Relaxed structures: I4/mmm In(101) on Pm-3m CsPbCl3(110)

10 cells of In(101) on 2 of CsPbCl3(110), with [10-1] along [001]; the film is strained by −2.4% and −3.8% in the plane and +5.0% along its normal. The learned potential PET-MAD placed the film on the substrate, for up to three pairs of terminations. DFT then relaxed up to 6 Å on each side of the interface, with the rest of the substrate held and the rest of the film rigid, and the same atoms of each slab alone.

The interface (Cl30Cs10In50Pb10), relaxed in r2SCAN+rVV10:
100
Lattice="5.6251 0 0 0 15.9103 0 0 0 46.08" pbc="T T F"
Cl 2.805 6.743 7.071
Cl 2.805 14.698 7.071
Pb 2.804 4.307 8.165
Pb 2.804 12.262 8.165
Cl 5.623 4.157 8.597
Cl 5.623 12.113 8.597
Cs 5.62 0.031 8.672
Cs 5.62 7.986 8.672
Cl 2.805 1.852 10.084
Cl 2.805 9.808 10.084
Cl 2.815 5.548 10.548
Cl 2.815 13.503 10.548
Cl 0 0 12.226
Pb 2.813 0 12.226
Cs 0 3.978 12.226
Cl 0 7.955 12.226
Pb 2.813 7.955 12.226
Cs 0 11.933 12.226
Cl 2.813 1.989 14.215
Cl 2.813 5.966 14.215
Cl 2.813 9.944 14.215
Cl 2.813 13.921 14.215
Cs 0 0 16.204
Cl 0 3.978 16.204
Pb 2.813 3.978 16.204
Cs 0 7.955 16.204
Cl 0 11.933 16.204
Pb 2.813 11.933 16.204
Cl 2.813 1.989 18.193
Cl 2.813 5.966 18.193
Cl 2.813 9.944 18.193
Cl 2.813 13.921 18.193
Cl 0 0 20.182
Pb 2.813 0 20.182
Cs 0 3.978 20.182
Cl 0 7.955 20.182
Pb 2.813 7.955 20.182
Cs 0 11.933 20.182
Cl 2.814 5.544 21.798
Cl 2.808 13.535 21.832
Cl 2.801 9.916 22.268
Cl 2.805 1.902 22.395
Cs 5.611 8.187 23.629
Cs 5.613 0.095 23.666
Cl 5.615 12.059 23.85
Cl 5.623 4.214 23.863
Pb 2.797 12.09 24.243
Pb 2.805 4.253 24.258
Cl 2.796 6.969 24.991
Cl 2.795 14.721 25.111
In 5.487 2.888 27.637
In 2.677 7.663 27.738
In 2.666 10.826 27.657
In 5.483 12.44 27.699
In 2.678 1.302 27.789
In 2.673 4.467 27.84
In 5.494 6.064 27.842
In 5.484 9.258 27.787
In 2.675 14.015 27.866
In 5.499 15.616 27.937
In 0.903 10.888 30.544
In 0.865 1.365 30.636
In 3.699 2.934 30.581
In 0.875 4.512 30.639
In 3.7 9.312 30.609
In 3.701 12.451 30.646
In 3.691 6.124 30.676
In 0.879 7.708 30.659
In 0.861 14.063 30.707
In 3.67 15.665 30.704
In 4.403 1.328 33.466
In 1.59 2.919 33.466
In 4.403 4.51 33.466
In 1.59 6.101 33.466
In 4.403 7.692 33.466
In 1.59 9.283 33.466
In 4.403 10.874 33.466
In 1.59 12.465 33.466
In 4.403 14.056 33.466
In 1.59 15.647 33.466
In 2.552 1.32 36.261
In 5.365 2.911 36.261
In 2.552 4.502 36.261
In 5.365 6.093 36.261
In 2.552 7.684 36.261
In 5.365 9.275 36.261
In 2.552 10.866 36.261
In 5.365 12.457 36.261
In 2.552 14.048 36.261
In 5.365 15.639 36.261
In 0.703 1.322 39.05
In 3.515 2.913 39.05
In 0.703 4.505 39.05
In 3.515 6.096 39.05
In 0.703 7.687 39.05
In 3.515 9.278 39.05
In 0.703 10.869 39.05
In 3.515 12.46 39.05
In 0.703 14.051 39.05
In 3.515 15.642 39.05

The strained slab of I4/mmm In(101) alone (In50), relaxed in r2SCAN+rVV10:
50
Lattice="5.6251 0 0 0 15.9103 0 0 0 25.6" pbc="T T F"
In 2.701 1.376 7.089
In 5.512 2.969 7.09
In 2.699 4.559 7.09
In 5.512 6.151 7.088
In 2.701 7.74 7.091
In 5.515 9.333 7.088
In 2.705 10.922 7.089
In 5.519 12.515 7.089
In 2.705 14.104 7.087
In 5.516 15.697 7.091
In 0.895 1.371 9.948
In 3.707 2.958 9.948
In 0.893 4.553 9.946
In 3.705 6.14 9.948
In 0.891 7.735 9.948
In 3.704 9.323 9.948
In 0.891 10.917 9.946
In 3.705 12.505 9.946
In 0.895 14.099 9.947
In 3.708 15.686 9.947
In 4.605 1.39 12.798
In 1.792 2.981 12.798
In 4.605 4.572 12.798
In 1.792 6.163 12.798
In 4.605 7.754 12.798
In 1.792 9.345 12.798
In 4.605 10.936 12.798
In 1.792 12.528 12.798
In 4.605 14.119 12.798
In 1.792 15.71 12.798
In 2.754 1.383 15.594
In 5.567 2.974 15.594
In 2.754 4.565 15.594
In 5.567 6.156 15.594
In 2.754 7.747 15.594
In 5.567 9.338 15.594
In 2.754 10.929 15.594
In 5.567 12.52 15.594
In 2.754 14.111 15.594
In 5.567 15.702 15.594
In 0.905 1.385 18.382
In 3.718 2.976 18.382
In 0.905 4.567 18.382
In 3.718 6.158 18.382
In 0.905 7.749 18.382
In 3.718 9.34 18.382
In 0.905 10.931 18.382
In 3.718 12.522 18.382
In 0.905 14.113 18.382
In 3.718 15.704 18.382
